Relaxed point defects in Mg4Se3S (R3m)

Each is one defect in a periodic cell, named by the atoms that it adds and removes. Nearby atoms may have rearranged, and its site needn't be the most stable one. Unless it was free, the lattice is the bulk crystal's, which may come from another functional.

One interstitial Ag atom (AgMg28S7Se21), relaxed in r2SCAN+rVV10 with the lattice free:
57
Lattice="-10.387 -3.5982 0 8.3096 -7.1963 0 -6.2322 1.1994 13.6011" pbc="T T T"
Mg 0.007 -7.199 0.013
Mg 4.154 -7.203 0.013
Mg -10.376 -3.605 0.01
Mg -6.233 -3.596 0.013
Mg -2.076 -3.59 0.01
Mg 2.071 -3.606 0.01
Mg -4.153 -7.199 0.125
S 0.002 -9.595 0.728
S -6.245 -5.996 0.731
S -2.066 -5.988 0.731
S 2.082 -6.001 0.728
S 6.239 -6.014 0.731
S -4.156 -2.403 0.728
S 0.002 -2.401 0.73
Mg -4.144 -9.611 3.174
Mg -6.246 -6 3.174
Mg -2.069 -5.985 3.174
Mg 2.084 -6.007 3.173
Mg -8.303 -2.393 3.173
Mg -4.162 -2.401 3.173
Mg 0.002 -2.401 3.173
Se -6.22 -8.405 4.051
Se -2.075 -8.386 4.051
Se -8.316 -4.793 4.067
Se -4.164 -4.805 4.051
Se 0.012 -4.796 4.067
Se -6.231 -1.202 4.077
Se -2.078 -1.212 4.067
Mg -6.134 -8.474 6.6
Mg -2.058 -8.277 6.6
Mg -8.286 -4.763 6.615
Mg -4.267 -4.845 6.6
Mg 0.023 -4.837 6.615
Mg -6.231 -1.202 6.64
Mg -2.118 -1.202 6.615
Se -8.212 -7.233 7.52
Se -2.154 -3.667 7.52
Se -10.404 -3.5 7.52
Se -4.153 -7.199 7.56
Se 0.026 -7.189 7.565
Se -6.252 -3.584 7.565
Se -4.157 -0.029 7.565
Ag -10.385 -5.999 8.455
Mg -4.153 -7.199 10.138
Mg 0.007 -7.19 10.137
Mg -6.241 -3.6 10.137
Mg -4.148 -0.012 10.137
Mg -8.25 -7.228 10.181
Mg -2.131 -3.636 10.181
Mg -10.389 -3.535 10.181
Se -6.214 -5.988 11.037
Se -2.074 -6.019 11.037
Se 2.087 -6.015 11.035
Se -12.481 -2.393 11.037
Se -8.299 -2.386 11.035
Se -4.171 -2.4 11.035
Se -10.385 -5.999 11.119

One Mg vacancy (Mg31S8Se24), relaxed in r2SCAN+rVV10:
63
Lattice="2.07 -10.7563 0 -6.2101 -25.0979 0 2.07 -15.5368 -13.5403" pbc="T T T"
Mg -2.123 -37.056 -13.533
Mg -0.102 -33.496 -13.491
Mg 1.943 -22.582 -13.517
Mg 2.055 -29.962 -13.408
S -2.125 -46.542 -12.888
S -2.09 -39.468 -12.879
S 2.069 -25.012 -12.914
S -0.037 -35.888 -12.801
S -2.141 -32.233 -12.807
S 0.031 -28.649 -12.833
S 2.014 -17.936 -12.784
S 1.94 -32.308 -12.65
Mg 2.046 -25.073 -10.454
Mg -2.068 -39.467 -10.435
Mg 0.002 -35.858 -10.356
Mg -4.175 -35.762 -10.435
Mg -2.103 -32.228 -10.353
Mg 0.009 -28.649 -10.371
Mg 2.039 -17.949 -10.323
Mg -0.04 -21.538 -10.219
Se -4.133 -38.19 -9.678
Se -2.076 -34.635 -9.501
Se -2.097 -27.501 -9.486
Se 2.067 -27.44 -9.472
Se -2.114 -41.819 -9.445
Se -0.037 -31.03 -9.44
Se 0.005 -23.945 -9.393
Se 2.048 -20.335 -9.368
Mg -4.131 -38.195 -7.161
Mg -2.026 -34.622 -6.939
Mg -4.209 -30.98 -6.865
Mg 0.032 -31.032 -6.874
Mg -2.102 -27.484 -6.914
Mg 0.072 -16.671 -6.885
Mg 0.1 -23.916 -6.8
Mg 2.066 -20.465 -6.754
Se -4.154 -33.438 -6.072
Se -2.092 -37.014 -6
Se -2.081 -29.877 -6.029
Se -0.004 -26.342 -6.008
Se -2.023 -22.684 -6.007
Se 0.042 -19.08 -5.981
Se 2.066 -15.357 -5.982
Se 0.141 -12.102 -5.835
Mg 1.717 -13.523 -4
Mg -3.788 -33.886 -3.645
Mg -2.335 -29.931 -3.491
Mg -2.093 -15.724 -3.474
Mg -3.872 -26.182 -3.383
Mg -1.89 -22.505 -3.427
Mg -0.169 -19.066 -3.393
Se -4.149 -36.141 -2.652
Se -4.31 -28.575 -2.675
Se -1.834 -24.945 -2.558
Se -4.204 -21.577 -2.577
Se 0.224 -21.423 -2.627
Se -2.334 -18.043 -2.513
Se 1.536 -17.191 -2.531
Se 0.27 -15.142 -2.449
Mg -4.205 -28.614 -0.108
Mg 2.035 -10.784 -0.083
Mg -2.076 -10.704 -0.127
Mg -2.04 -25.071 0
